Relaxed structures from a DFT study of Mn at the coincidence interface of Ru(0001) with O-terminated α-quartz SiO2(0001)

They can include metastable forms and reference structures, such as a clean host or a free molecule. Learned potentials proposed many of the starting structures, and made any amorphous part.

A periodic cell (MnO48Ru90Si20, net moment 2.7 μB), relaxed in r2SCAN with the first 25 atoms held:
159
Lattice="9.4652 2.342 0 -6.7608 7.0261 0 0.3336 -0.0335 25.4261" pbc="T T T"
Si 2.09 1.326 21.896
Si 6.592 3.058 21.914
Si 3.557 6.033 21.892
Si -1.089 5.077 21.99
O 6.552 4.449 22.728
O 3.452 4.636 22.679
O 1.813 2.608 22.83
O -4.709 7.048 22.891
O 6.249 1.89 23.028
O -1.665 6.231 23.013
O 3.222 7.204 22.991
O -0.812 3.856 23.058
Ru -3.401 7.061 24.588
Ru -0.599 7.055 24.646
Ru 7.449 2.318 24.739
Ru -0.624 2.4 24.715
Ru 2.076 2.408 24.726
Ru 4.856 2.367 24.683
Ru -1.95 4.682 24.677
Ru 0.694 4.678 24.705
Ru 3.458 4.68 24.659
Ru 6.185 4.686 24.655
Ru 2.101 7.044 24.679
Ru -5.979 7.071 24.673
Ru 4.692 7.06 24.674
Ru 1.762 0.831 1.291
Ru -2.319 3.176 1.303
Ru 0.4 3.173 1.325
Ru 3.116 3.177 1.304
Ru 5.804 3.199 1.314
Ru 8.521 3.173 1.298
Ru -3.663 5.536 1.264
Ru -0.962 5.538 1.288
Ru 1.751 5.517 1.279
Ru 4.46 5.522 1.28
Ru -2.302 7.856 1.277
Ru 0.398 7.861 1.329
Ru 3.086 7.868 1.311
Ru -0.957 2.396 3.447
Ru 1.761 2.396 3.432
Ru 4.451 2.396 3.444
Ru 7.163 2.406 3.446
Ru -2.319 4.743 3.421
Ru 0.405 4.748 3.427
Ru 3.105 4.741 3.441
Ru 5.794 4.749 3.433
Ru -6.361 7.09 3.441
Ru -3.653 7.084 3.429
Ru -0.958 7.086 3.432
Ru 1.749 7.075 3.437
Ru 4.457 7.08 3.428
Ru 1.758 0.833 5.586
Ru -2.309 3.179 5.569
Ru 0.4 3.177 5.576
Ru 3.106 3.178 5.575
Ru 5.803 3.176 5.586
Ru 8.514 3.172 5.571
Ru -3.663 5.522 5.57
Ru -0.954 5.518 5.57
Ru 1.752 5.517 5.575
Ru 4.455 5.522 5.584
Ru -2.306 7.861 5.575
Ru 0.396 7.859 5.582
Ru 3.105 7.857 5.591
Ru -0.958 2.391 7.704
Ru 1.753 2.387 7.706
Ru 4.458 2.387 7.744
Ru 7.153 2.389 7.71
Ru -2.299 4.735 7.705
Ru 0.391 4.735 7.707
Ru 3.116 4.742 7.717
Ru 5.797 4.731 7.704
Ru -6.347 7.081 7.716
Ru -3.649 7.079 7.718
Ru -0.958 7.078 7.703
Ru 1.745 7.08 7.715
Ru 4.462 7.066 7.726
Ru -2.317 3.15 9.823
Ru 0.385 3.154 9.816
Ru 8.511 3.17 9.819
Ru 1.773 5.502 9.836
Ru 3.105 7.83 9.819
Ru 1.8 0.816 9.867
Ru 3.109 3.19 9.851
Ru 5.808 3.155 9.87
Ru -3.654 5.532 9.856
Ru -0.96 5.536 9.863
Ru 4.444 5.474 9.888
Ru -2.315 7.84 9.883
Ru 0.368 7.848 9.863
Ru 0.426 4.685 11.812
Ru -6.396 7.035 11.816
Ru 1.712 7.053 11.849
Ru -0.936 2.378 11.862
Ru 1.711 2.383 11.851
Mn 4.435 2.377 11.937
Ru 7.274 2.397 11.894
Ru -2.315 4.635 11.857
Ru 5.858 4.799 11.926
Ru 4.449 7.116 11.864
Ru 3.018 4.717 12.04
Ru -0.859 7.02 12.022
Ru -3.724 6.966 12.069
O -2.243 7.955 13.42
O 8.866 2.147 13.589
O 4.077 3.402 13.586
O -2.995 3.666 13.577
O 1.551 4.491 13.6
O 0.471 6.875 13.647
O -4.549 5.748 13.714
O -0.782 2.384 13.825
Si -0.332 1.053 14.61
Si 4.503 2.163 14.564
Si -3.707 4.684 14.627
Si 1.06 5.699 14.608
O 1.214 1.268 15.051
O 5.963 2.545 15.116
O 2.28 6.355 15.423
O -2.575 5.44 15.497
O 4.857 6.14 15.627
O 0.012 5.081 15.654
O 3.603 1.727 15.82
O 8.372 3.012 15.986
Si 2.109 1.412 16.38
Si 6.888 2.598 16.443
Si -1.363 5.008 16.482
Si 3.481 6.077 16.458
O -1.567 3.514 17.048
O 3.298 4.622 17.121
O 0.064 8.163 17.11
O 1.653 2.626 17.349
O -4.714 7.089 17.254
O 6.437 3.707 17.53
O 3.484 7.167 17.632
O -1.337 6.029 17.728
Si -2.255 2.621 18.209
Si 2.373 3.816 18.174
Si -0.713 7.398 18.3
Si -5.447 6.156 18.355
O 1.24 4.756 18.848
O 4.839 1.252 18.883
O 6.089 5.826 18.974
O 2.693 9.161 18.999
O -1.13 2.138 19.267
O 3.286 3.273 19.375
O -4.344 5.834 19.5
O 0.357 7.121 19.474
Si 4.299 2.227 20.047
Si 1.152 5.845 20.047
Si -0.424 0.927 20.074
Si -3.571 4.569 20.152
O 2.625 6.211 20.574
O 5.517 3.037 20.713
O 0.956 1.387 20.751
O -2.117 4.933 20.763
O 3.537 1.361 21.173
O 8.039 2.747 21.233
O 0.358 5.337 21.352
O 5.049 6.317 21.368

A periodic cell (MnO48Ru90Si20, net moment 2 μB), relaxed in r2SCAN with the first 25 atoms held:
159
Lattice="9.4652 2.342 0 -6.7608 7.0261 0 0.3336 -0.0335 25.4261" pbc="T T T"
Si 2.09 1.326 21.896
Si 6.592 3.058 21.914
Si 3.557 6.033 21.892
Si -1.089 5.077 21.99
O 6.552 4.449 22.728
O 3.452 4.636 22.679
O 1.813 2.608 22.83
O -4.709 7.048 22.891
O 6.249 1.89 23.028
O -1.665 6.231 23.013
O 3.222 7.204 22.991
O -0.812 3.856 23.058
Ru -3.401 7.061 24.588
Ru -0.599 7.055 24.646
Ru 7.449 2.318 24.739
Ru -0.624 2.4 24.715
Ru 2.076 2.408 24.726
Ru 4.856 2.367 24.683
Ru -1.95 4.682 24.677
Ru 0.694 4.678 24.705
Ru 3.458 4.68 24.659
Ru 6.185 4.686 24.655
Ru 2.101 7.044 24.679
Ru -5.979 7.071 24.673
Ru 4.692 7.06 24.674
Ru 1.763 0.832 1.29
Ru -2.319 3.179 1.303
Ru 0.401 3.177 1.323
Ru 3.114 3.18 1.306
Ru 5.805 3.202 1.318
Ru 8.521 3.176 1.297
Ru -3.663 5.538 1.265
Ru -0.96 5.541 1.285
Ru 1.75 5.519 1.278
Ru 4.461 5.525 1.281
Ru -2.301 7.859 1.279
Ru 0.398 7.862 1.329
Ru 3.086 7.872 1.311
Ru -0.957 2.405 3.446
Ru 1.762 2.405 3.432
Ru 4.45 2.403 3.436
Ru 7.165 2.412 3.447
Ru -2.317 4.75 3.418
Ru 3.104 4.747 3.437
Ru 0.404 4.753 3.442
Ru 5.797 4.756 3.436
Ru -6.361 7.096 3.438
Ru -3.652 7.09 3.431
Ru -0.953 7.09 3.434
Ru 1.748 7.081 3.433
Ru 4.459 7.086 3.428
Ru 1.759 0.841 5.577
Ru -2.309 3.188 5.581
Ru 0.401 3.189 5.576
Ru 3.107 3.189 5.587
Ru 5.803 3.185 5.587
Ru 8.513 3.182 5.57
Ru -3.663 5.531 5.568
Ru -0.953 5.528 5.572
Ru 1.75 5.526 5.578
Ru 4.455 5.53 5.575
Ru -2.305 7.87 5.57
Ru 0.398 7.866 5.584
Ru 3.105 7.87 5.582
Ru 0.412 0.074 7.711
Ru -0.958 2.408 7.697
Ru 1.757 2.4 7.7
Ru 4.458 2.399 7.735
Ru 7.154 2.405 7.713
Ru -2.302 4.746 7.695
Ru 3.108 4.746 7.718
Ru 5.802 4.738 7.719
Ru 0.394 4.751 7.729
Ru -3.652 7.092 7.72
Ru -0.962 7.094 7.713
Ru 1.744 7.091 7.705
Ru 4.459 7.082 7.716
Ru -2.306 3.175 9.825
Ru 0.39 3.18 9.812
Ru 8.509 3.192 9.817
Ru -3.65 5.549 9.849
Ru 1.763 5.52 9.847
Ru 3.108 7.86 9.808
Ru 1.788 0.834 9.87
Ru 3.109 3.207 9.869
Ru 5.799 3.167 9.885
Ru 4.438 5.511 9.865
Ru -0.941 5.551 9.863
Ru -2.313 7.856 9.891
Ru 0.378 7.855 9.855
Ru -6.411 7.052 11.814
Ru -0.938 2.402 11.865
Ru 1.726 2.412 11.861
Ru 7.257 2.428 11.893
Ru 4.444 2.497 11.939
Ru -2.328 4.659 11.859
Mn 0.366 4.711 11.948
Ru 5.803 4.804 11.899
Ru 1.718 7.119 11.851
Ru 4.448 7.145 11.853
Ru 3.057 4.709 11.975
Ru -3.718 6.99 12.04
Ru -0.869 7.069 11.998
O -2.248 7.976 13.402
O 1.495 4.509 13.52
O 8.853 2.158 13.587
O -3.049 3.649 13.558
O 0.449 6.864 13.638
O -4.556 5.761 13.714
O -0.791 2.397 13.832
O 3.904 3.347 13.769
Si -0.334 1.064 14.609
Si 4.475 2.112 14.638
Si -3.718 4.685 14.619
Si 1.058 5.688 14.585
O 1.214 1.279 15.052
O 5.949 2.509 15.141
O 2.3 6.326 15.378
O -2.546 5.42 15.456
O 0.036 5.059 15.651
O 4.865 6.165 15.66
O 3.627 1.572 15.89
O 8.37 3.011 15.983
Si 2.099 1.344 16.398
Si 3.47 6.044 16.45
Si 6.893 2.585 16.451
Si -1.352 4.993 16.464
O -1.564 3.505 17.044
O 3.28 4.571 17.074
O 0.089 8.154 17.128
O -4.789 7 17.225
O 1.671 2.558 17.379
O 6.44 3.699 17.533
O -1.335 6.023 17.703
O 3.42 7.094 17.664
Si -2.246 2.611 18.207
Si 2.381 3.781 18.165
Si -0.708 7.38 18.298
Si -5.495 6.094 18.362
O 1.252 4.726 18.841
O 4.844 1.229 18.889
O 6.101 5.811 18.982
O 2.667 9.125 19.019
O -1.117 2.125 19.258
O 3.312 3.273 19.366
O -4.365 5.803 19.49
O 0.354 7.087 19.473
Si 4.309 2.216 20.045
Si 1.158 5.816 20.041
Si -0.422 0.915 20.077
Si -3.571 4.558 20.153
O 2.626 6.198 20.572
O 0.963 1.375 20.743
O 5.527 3.028 20.707
O -2.122 4.94 20.764
O 3.538 1.362 21.174
O 8.044 2.752 21.245
O 0.36 5.313 21.348
O 5.052 6.311 21.373

A periodic cell (MnO48Ru90Si20, net moment 2 μB), relaxed in r2SCAN with the first 25 atoms held:
159
Lattice="9.4652 2.342 0 -6.7608 7.0261 0 0.3336 -0.0335 25.4261" pbc="T T T"
Si 2.09 1.326 21.896
Si 6.592 3.058 21.914
Si 3.557 6.033 21.892
Si -1.089 5.077 21.99
O 6.552 4.449 22.728
O 3.452 4.636 22.679
O 1.813 2.608 22.83
O -4.709 7.048 22.891
O 6.249 1.89 23.028
O -1.665 6.231 23.013
O 3.222 7.204 22.991
O -0.812 3.856 23.058
Ru -3.401 7.061 24.588
Ru -0.599 7.055 24.646
Ru 7.449 2.318 24.739
Ru -0.624 2.4 24.715
Ru 2.076 2.408 24.726
Ru 4.856 2.367 24.683
Ru -1.95 4.682 24.677
Ru 0.694 4.678 24.705
Ru 3.458 4.68 24.659
Ru 6.185 4.686 24.655
Ru 2.101 7.044 24.679
Ru -5.979 7.071 24.673
Ru 4.692 7.06 24.674
Ru 1.761 0.831 1.287
Ru -2.319 3.179 1.302
Ru 0.4 3.175 1.326
Ru 3.115 3.18 1.306
Ru 5.805 3.201 1.319
Ru 8.523 3.175 1.295
Ru -3.663 5.539 1.266
Ru -0.962 5.541 1.287
Ru 1.751 5.518 1.28
Ru 4.461 5.525 1.281
Ru -2.301 7.858 1.278
Ru 0.398 7.864 1.329
Ru 3.086 7.873 1.307
Ru -0.955 2.402 3.445
Ru 1.759 2.402 3.431
Ru 4.452 2.401 3.435
Ru 7.166 2.411 3.444
Ru 3.103 4.748 3.438
Ru -2.319 4.75 3.421
Ru 0.404 4.752 3.428
Ru 5.796 4.756 3.433
Ru -3.654 7.088 3.429
Ru -0.956 7.091 3.437
Ru 1.75 7.082 3.432
Ru 4.459 7.088 3.426
Ru -6.359 7.095 3.453
Ru 1.755 0.841 5.581
Ru -2.308 3.189 5.566
Ru 0.401 3.186 5.587
Ru 3.107 3.189 5.571
Ru 5.801 3.186 5.582
Ru 8.515 3.182 5.569
Ru -3.662 5.531 5.585
Ru -0.954 5.529 5.573
Ru 1.75 5.524 5.576
Ru 4.455 5.53 5.573
Ru -2.306 7.869 5.57
Ru 0.397 7.866 5.583
Ru 3.105 7.869 5.585
Ru 0.41 0.068 7.73
Ru -0.953 2.405 7.697
Ru 1.755 2.4 7.7
Ru 4.461 2.397 7.729
Ru 7.156 2.404 7.699
Ru -2.298 4.748 7.707
Ru 0.39 4.747 7.713
Ru 3.113 4.747 7.723
Ru 5.805 4.737 7.713
Ru -3.651 7.091 7.714
Ru -0.963 7.098 7.721
Ru 1.745 7.095 7.702
Ru 4.462 7.085 7.707
Ru -2.305 3.174 9.82
Ru 0.389 3.158 9.822
Ru 8.514 3.187 9.813
Ru 1.772 5.525 9.824
Ru 3.106 7.867 9.819
Ru 1.773 0.812 9.883
Ru 3.128 3.193 9.853
Ru 5.809 3.165 9.882
Ru -3.653 5.545 9.859
Ru 4.446 5.509 9.858
Ru -0.958 5.556 9.856
Ru -2.311 7.858 9.892
Ru 0.386 7.871 9.86
Ru 0.438 4.716 11.803
Ru 1.706 7.074 11.847
Ru -0.934 2.412 11.874
Ru 1.74 2.422 11.855
Ru 7.262 2.421 11.897
Ru 4.459 2.511 11.938
Ru -2.299 4.648 11.86
Ru 3.029 4.726 11.943
Ru 5.827 4.804 11.896
Ru 4.457 7.125 11.852
Ru -3.698 6.981 12.047
Mn -6.354 7.06 11.969
Ru -0.855 7.057 12.007
O -2.234 7.969 13.391
O 8.866 2.203 13.547
O -3.06 3.672 13.556
O 1.527 4.518 13.579
O 0.473 6.91 13.646
O -4.573 5.782 13.708
O -0.825 2.416 13.848
O 3.904 3.326 13.768
Si -0.353 1.084 14.614
Si 4.472 2.095 14.638
Si -3.744 4.7 14.618
Si 1.045 5.711 14.597
O 1.197 1.292 15.054
O 5.942 2.494 15.148
O 2.259 6.358 15.429
O -2.587 5.432 15.476
O -0.006 5.09 15.64
O 4.831 6.168 15.638
O 3.617 1.551 15.883
O 8.362 2.992 15.978
Si 2.089 1.341 16.397
Si 6.886 2.574 16.457
Si -1.38 5.002 16.467
Si 3.454 6.047 16.459
O -1.577 3.507 17.037
O 3.278 4.566 17.071
O 0.081 8.146 17.137
O -4.806 6.997 17.221
O 1.672 2.555 17.384
O 6.438 3.695 17.534
O -1.356 6.019 17.718
O 3.435 7.08 17.688
Si -2.249 2.61 18.205
Si 2.379 3.782 18.166
Si -0.721 7.375 18.306
Si -5.493 6.092 18.37
O 1.252 4.731 18.838
O 4.835 1.234 18.889
O 6.101 5.809 18.985
O 2.666 9.119 19.026
O -1.114 2.123 19.251
O 3.308 3.279 19.372
O -4.356 5.811 19.493
O 0.341 7.084 19.482
Si 4.306 2.22 20.047
Si 1.156 5.816 20.043
Si -0.422 0.916 20.076
Si -3.569 4.559 20.153
O 2.623 6.2 20.574
O 0.964 1.376 20.741
O 5.527 3.029 20.706
O -2.12 4.94 20.763
O 3.539 1.365 21.178
O 8.044 2.756 21.246
O 0.362 5.307 21.35
O 5.051 6.313 21.372

A periodic cell (MnO48Ru90Si20, net moment 2.6 μB), relaxed in r2SCAN with the first 25 atoms held:
159
Lattice="9.4652 2.342 0 -6.7608 7.0261 0 0.3336 -0.0335 25.4261" pbc="T T T"
Si 2.09 1.326 21.896
Si 6.592 3.058 21.914
Si 3.557 6.033 21.892
Si -1.089 5.077 21.99
O 6.552 4.449 22.728
O 3.452 4.636 22.679
O 1.813 2.608 22.83
O -4.709 7.048 22.891
O 6.249 1.89 23.028
O -1.665 6.231 23.013
O 3.222 7.204 22.991
O -0.812 3.856 23.058
Ru -3.401 7.061 24.588
Ru -0.599 7.055 24.646
Ru 7.449 2.318 24.739
Ru -0.624 2.4 24.715
Ru 2.076 2.408 24.726
Ru 4.856 2.367 24.683
Ru -1.95 4.682 24.677
Ru 0.694 4.678 24.705
Ru 3.458 4.68 24.659
Ru 6.185 4.686 24.655
Ru 2.101 7.044 24.679
Ru -5.979 7.071 24.673
Ru 4.692 7.06 24.674
Ru 1.762 0.835 1.291
Ru -2.32 3.18 1.302
Ru 0.399 3.177 1.325
Ru 3.115 3.181 1.306
Ru 5.805 3.204 1.317
Ru 8.521 3.176 1.297
Ru -3.662 5.54 1.264
Ru -0.962 5.543 1.287
Ru 1.751 5.522 1.277
Ru 4.459 5.527 1.28
Ru -2.302 7.859 1.279
Ru 0.399 7.862 1.327
Ru 3.086 7.873 1.306
Ru -0.957 2.405 3.447
Ru 1.759 2.407 3.433
Ru 4.45 2.407 3.433
Ru 7.166 2.415 3.443
Ru -2.318 4.753 3.421
Ru 0.402 4.759 3.424
Ru 3.104 4.753 3.434
Ru 5.794 4.761 3.434
Ru -6.363 7.098 3.436
Ru -3.652 7.092 3.431
Ru -0.957 7.093 3.432
Ru 4.456 7.09 3.423
Ru 1.751 7.086 3.45
Ru 1.758 0.849 5.576
Ru -2.31 3.193 5.568
Ru 0.399 3.193 5.571
Ru 3.108 3.194 5.568
Ru 5.801 3.194 5.581
Ru 8.513 3.187 5.583
Ru -3.661 5.537 5.569
Ru -0.954 5.536 5.585
Ru 1.752 5.534 5.574
Ru 4.453 5.539 5.589
Ru -2.307 7.876 5.566
Ru 0.397 7.873 5.572
Ru 3.103 7.873 5.583
Ru 0.411 0.077 7.705
Ru -0.956 2.414 7.702
Ru 1.752 2.41 7.703
Ru 4.462 2.408 7.728
Ru 7.156 2.411 7.704
Ru 5.799 4.747 7.716
Ru -2.298 4.755 7.705
Ru 0.39 4.759 7.7
Ru 3.107 4.759 7.715
Ru -3.645 7.101 7.72
Ru -0.962 7.104 7.707
Ru 1.743 7.102 7.727
Ru 4.459 7.093 7.707
Ru -2.314 3.182 9.818
Ru 0.384 3.181 9.813
Ru 8.51 3.199 9.813
Ru -3.644 5.553 9.842
Ru 1.762 5.556 9.831
Ru 3.087 7.861 9.813
Ru 1.804 0.845 9.851
Ru 3.117 3.206 9.85
Ru 5.799 3.18 9.881
Ru 4.431 5.529 9.863
Ru -0.956 5.572 9.859
Ru -2.301 7.874 9.902
Ru 0.396 7.853 9.867
Ru 0.377 0.072 11.792
Ru 1.726 2.424 11.843
Ru 0.408 4.714 11.809
Ru 4.463 7.155 11.847
Ru -0.931 2.415 11.866
Ru 7.239 2.464 11.879
Ru 4.433 2.55 11.95
Ru -2.311 4.667 11.86
Ru 3.025 4.74 11.94
Ru 5.812 4.811 11.899
Ru -3.699 6.991 12.028
Ru -0.882 7.036 12.008
Mn 1.734 7.196 12.175
O -2.236 7.994 13.379
O -3.029 3.648 13.562
O 1.522 4.581 13.568
O 2.133 9.106 13.569
O -4.548 5.759 13.701
O 0.404 6.916 13.699
O -0.817 2.315 13.831
O 3.876 3.33 13.786
Si -0.333 0.99 14.606
Si 4.469 2.101 14.642
Si -3.734 4.672 14.614
Si 1.007 5.721 14.629
O 1.208 1.241 15.054
O 5.938 2.512 15.145
O 2.233 6.373 15.445
O -2.592 5.406 15.491
O 4.812 6.148 15.616
O -0.01 5.048 15.668
O 3.625 1.539 15.887
O 8.371 2.933 15.977
Si 2.095 1.321 16.397
Si 6.886 2.546 16.453
Si -1.391 4.971 16.486
Si 3.444 6.042 16.454
O -1.591 3.474 17.043
O 3.261 4.559 17.058
O 0.05 8.108 17.11
O -4.792 6.985 17.234
O 1.669 2.541 17.375
O 6.451 3.656 17.547
O -1.367 5.986 17.738
O 3.446 7.067 17.689
Si -2.253 2.58 18.216
Si 2.376 3.767 18.158
Si -0.727 7.351 18.304
Si -5.487 6.078 18.376
O 1.251 4.71 18.845
O 4.838 1.214 18.898
O 6.096 5.781 18.996
O 2.671 9.102 19.033
O -1.111 2.108 19.258
O 3.318 3.266 19.355
O -4.35 5.794 19.496
O 0.354 7.074 19.465
Si 4.31 2.213 20.045
Si 1.16 5.807 20.04
Si -0.419 0.901 20.081
Si -3.565 4.542 20.156
O 2.627 6.192 20.57
O 0.966 1.37 20.741
O 5.531 3.026 20.703
O -2.116 4.927 20.762
O 3.54 1.367 21.18
O 8.046 2.747 21.252
O 0.362 5.314 21.351
O 5.054 6.309 21.38

A periodic cell (MnO48Ru90Si20, net moment 3 μB), relaxed in r2SCAN with the first 25 atoms held:
159
Lattice="9.4652 2.342 0 -6.7608 7.0261 0 0.3336 -0.0335 25.4261" pbc="T T T"
Si 2.09 1.326 21.896
Si 6.592 3.058 21.914
Si 3.557 6.033 21.892
Si -1.089 5.077 21.99
O 6.552 4.449 22.728
O 3.452 4.636 22.679
O 1.813 2.608 22.83
O -4.709 7.048 22.891
O 6.249 1.89 23.028
O -1.665 6.231 23.013
O 3.222 7.204 22.991
O -0.812 3.856 23.058
Ru -3.401 7.061 24.588
Ru -0.599 7.055 24.646
Ru 7.449 2.318 24.739
Ru -0.624 2.4 24.715
Ru 2.076 2.408 24.726
Ru 4.856 2.367 24.683
Ru -1.95 4.682 24.677
Ru 0.694 4.678 24.705
Ru 3.458 4.68 24.659
Ru 6.185 4.686 24.655
Ru 2.101 7.044 24.679
Ru -5.979 7.071 24.673
Ru 4.692 7.06 24.674
Ru 1.762 0.833 1.29
Ru -2.319 3.179 1.302
Ru 0.402 3.176 1.326
Ru 3.116 3.181 1.305
Ru 5.806 3.201 1.318
Ru 8.523 3.176 1.297
Ru -3.661 5.54 1.266
Ru -0.961 5.542 1.282
Ru 1.752 5.52 1.28
Ru 4.461 5.526 1.281
Ru -2.3 7.858 1.276
Ru 0.398 7.862 1.326
Ru 3.087 7.871 1.311
Ru -0.956 2.404 3.446
Ru 1.764 2.406 3.433
Ru 4.454 2.404 3.43
Ru 7.166 2.413 3.443
Ru 3.106 4.749 3.44
Ru -2.316 4.753 3.418
Ru 0.406 4.756 3.424
Ru 5.798 4.756 3.435
Ru -6.358 7.097 3.437
Ru -3.65 7.09 3.426
Ru -0.956 7.093 3.446
Ru 1.752 7.081 3.432
Ru 4.462 7.088 3.429
Ru 1.76 0.844 5.576
Ru -2.307 3.19 5.567
Ru 0.405 3.188 5.572
Ru 3.111 3.192 5.572
Ru 5.806 3.185 5.595
Ru 8.518 3.186 5.567
Ru -3.656 5.534 5.584
Ru -0.953 5.53 5.571
Ru 1.756 5.528 5.584
Ru 4.457 5.533 5.577
Ru -2.302 7.871 5.574
Ru 0.4 7.871 5.568
Ru 3.111 7.871 5.58
Ru 0.417 0.075 7.709
Ru -0.953 2.411 7.702
Ru 1.757 2.403 7.706
Ru 4.463 2.398 7.73
Ru 7.16 2.409 7.703
Ru 5.803 4.738 7.715
Ru -2.293 4.755 7.706
Ru 0.401 4.752 7.695
Ru 3.113 4.753 7.731
Ru -3.646 7.098 7.717
Ru -0.957 7.099 7.727
Ru 1.752 7.093 7.695
Ru 4.467 7.083 7.719
Ru -2.313 3.176 9.818
Ru 0.385 3.172 9.813
Ru 8.516 3.197 9.812
Ru 1.757 5.544 9.849
Ru -0.961 5.559 9.84
Ru 0.389 7.871 9.824
Ru 3.109 7.86 9.806
Ru 1.797 0.839 9.868
Ru 3.124 3.205 9.858
Ru 5.805 3.161 9.883
Ru 4.445 5.518 9.87
Ru -3.643 5.556 9.86
Ru -2.29 7.855 9.906
Ru 0.425 4.686 11.813
Ru -6.404 7.056 11.808
Ru -0.948 2.405 11.864
Ru 1.728 2.434 11.852
Ru 7.256 2.44 11.883
Ru -2.32 4.657 11.858
Ru 5.834 4.794 11.901
Ru 1.729 7.106 11.862
Ru 4.437 7.145 11.853
Ru 4.441 2.539 11.951
Ru 3.012 4.729 11.952
Ru -3.747 6.989 12.061
Mn -0.921 7.051 12.242
O -2.271 8.007 13.418
O 8.849 2.134 13.574
O -3.037 3.648 13.562
O 1.516 4.455 13.582
O 0.43 6.813 13.635
O -4.556 5.756 13.717
O -0.814 2.366 13.831
O 3.939 3.381 13.781
Si -0.343 1.037 14.607
Si -3.717 4.678 14.62
Si 1.055 5.657 14.601
Si 4.462 2.132 14.654
O 1.203 1.265 15.053
O 5.945 2.489 15.159
O 2.287 6.329 15.386
O -2.552 5.418 15.465
O 0.029 5.056 15.679
O 4.858 6.159 15.653
O 3.608 1.596 15.902
O 8.369 2.98 15.984
Si 2.081 1.349 16.402
Si 3.464 6.042 16.448
Si 6.893 2.564 16.464
Si -1.363 4.987 16.48
O -1.579 3.496 17.047
O 3.273 4.569 17.073
O 0.088 8.133 17.139
O -4.794 7.007 17.233
O 1.648 2.564 17.382
O 6.445 3.68 17.545
O -1.353 6.012 17.723
O 3.425 7.092 17.663
Si -2.251 2.6 18.215
Si 2.372 3.782 18.165
Si -0.719 7.37 18.31
Si -5.495 6.091 18.365
O 1.249 4.732 18.843
O 4.838 1.232 18.889
O 6.096 5.798 18.991
O 2.665 9.116 19.026
O -1.115 2.121 19.262
O 3.305 3.272 19.365
O -4.362 5.799 19.489
O 0.34 7.085 19.49
Si 4.306 2.219 20.045
Si 1.156 5.817 20.047
Si -0.422 0.91 20.08
Si -3.57 4.554 20.154
O 2.625 6.2 20.573
O 0.964 1.373 20.742
O 5.526 3.03 20.706
O -2.12 4.938 20.762
O 3.539 1.365 21.177
O 8.044 2.75 21.249
O 0.364 5.307 21.355
O 5.053 6.313 21.377
